Relaxed structures: P63/mmc Ru(10-10) on I-42d MgSiAs2(110)

4 cells of Ru(10-10) on 1 of MgSiAs2(110), with [2-423] along [1-11]; the film is strained by −1.2% and −2.2% in the plane and +1.2% along its normal. The learned potential PET-MAD placed the film on the substrate, for up to three pairs of terminations. DFT then relaxed up to 6 Å on each side of the interface, with the rest of the substrate held and the rest of the film rigid, and the same atoms of each slab alone.

The interface (As22Mg11Ru40Si11), relaxed in r2SCAN+rVV10:
84
Lattice="6.7728 0 0 -1.6317 6.5733 0 0 0 48" pbc="T T F"
As 2.392 0.627 7.404
As 5.247 4.167 7.838
Mg 2.841 3.062 8.19
Si -1.135 6.445 8.284
As 5.782 0.911 9.732
Mg 3.322 0.008 9.822
Si -0.794 3.27 9.896
As 1.436 4.006 10.13
As 4.841 3.976 11.857
Si 2.594 3.285 12.035
Mg 5.123 6.568 12.013
As 2.433 0.935 12.145
As 1.613 4.227 13.948
Si 3.386 0 14.099
Mg -0.816 3.287 14.099
As 5.63 0.703 14.249
As 2.243 0.703 16.034
Si 0 0 16.185
Mg 2.571 3.287 16.185
As 4.999 4.227 16.335
As 5.815 0.94 18.121
Mg 3.386 0 18.271
Si -0.816 3.287 18.271
As 1.427 3.99 18.422
As 4.814 3.99 20.207
Mg 0 0 20.357
Si 2.571 3.287 20.357
As 2.429 0.94 20.508
As 1.613 4.227 22.293
Si 3.386 0 22.444
Mg -0.816 3.287 22.444
As 5.63 0.703 22.594
As 2.247 0.697 24.393
Si 0.003 0.012 24.51
Mg 2.611 3.27 24.545
As 5.017 4.263 24.675
As 5.696 1.003 26.341
Si -0.718 3.337 26.558
Mg 1.688 6.438 26.62
As 1.564 3.835 26.872
As 4.764 3.424 28.594
Mg 6.175 0.677 28.826
As 0.353 6.451 28.928
Si 2.357 3.413 29.114
Ru 1.593 1.673 30.517
Ru -0.521 3.259 30.503
Ru 4.097 4.941 30.463
Ru 3.73 0.062 30.56
Ru -0.299 5.752 31.264
Ru 6.023 0.833 31.433
Ru 3.925 2.462 31.356
Ru 1.785 4.141 31.372
Ru 5.205 4.137 32.843
Ru 2.619 0.824 32.865
Ru 0.527 2.492 32.915
Ru 3.088 5.762 32.9
Ru 2.876 3.298 33.648
Ru 0.292 0.019 33.661
Ru 4.956 1.673 33.665
Ru 0.749 4.953 33.659
Ru 3.674 0.015 35.235
Ru 1.574 1.664 35.234
Ru -0.527 3.307 35.236
Ru 4.142 4.944 35.23
Ru 6.011 0.841 36.033
Ru 3.91 2.485 36.033
Ru 1.809 4.128 36.033
Ru -0.292 5.771 36.033
Ru 2.626 0.84 37.613
Ru 0.525 2.483 37.613
Ru 5.197 4.127 37.613
Ru 3.095 5.77 37.613
Ru 0.292 0.017 38.401
Ru 4.963 1.661 38.401
Ru 2.862 3.304 38.401
Ru 0.761 4.947 38.401
Ru 3.676 0.019 39.93
Ru 1.575 1.662 39.93
Ru -0.526 3.305 39.93
Ru 4.146 4.949 39.93
Ru 6.013 0.838 40.636
Ru 3.912 2.481 40.636
Ru 1.81 4.125 40.636
Ru -0.291 5.768 40.636

The strained slab of P63/mmc Ru(10-10) alone (Ru40), relaxed in r2SCAN+rVV10:
40
Lattice="6.7728 0 0 -1.6317 6.5733 0 0 0 23.04" pbc="T T F"
Ru 3.671 0.016 6.474
Ru 1.57 1.66 6.474
Ru -0.531 3.303 6.474
Ru 4.141 4.947 6.474
Ru 6.007 0.838 7.213
Ru 3.906 2.482 7.213
Ru 1.805 4.125 7.213
Ru -0.296 5.768 7.213
Ru 2.621 0.839 8.757
Ru 0.52 2.482 8.757
Ru 5.191 4.125 8.757
Ru 3.09 5.769 8.757
Ru 0.285 0.017 9.545
Ru 4.956 1.66 9.545
Ru 2.855 3.304 9.545
Ru 0.754 4.947 9.545
Ru 3.671 0.017 11.116
Ru 1.57 1.66 11.116
Ru -0.531 3.304 11.116
Ru 4.141 4.947 11.116
Ru 6.007 0.839 11.912
Ru 3.905 2.482 11.912
Ru 1.804 4.126 11.912
Ru -0.297 5.769 11.912
Ru 2.622 0.838 13.492
Ru 0.521 2.481 13.492
Ru 5.192 4.124 13.492
Ru 3.091 5.768 13.492
Ru 0.288 0.015 14.28
Ru 4.959 1.658 14.28
Ru 2.858 3.302 14.28
Ru 0.757 4.945 14.28
Ru 3.672 0.016 15.809
Ru 1.571 1.66 15.809
Ru -0.53 3.303 15.809
Ru 4.142 4.947 15.809
Ru 6.008 0.836 16.515
Ru 3.907 2.479 16.515
Ru 1.806 4.122 16.515
Ru -0.295 5.766 16.515
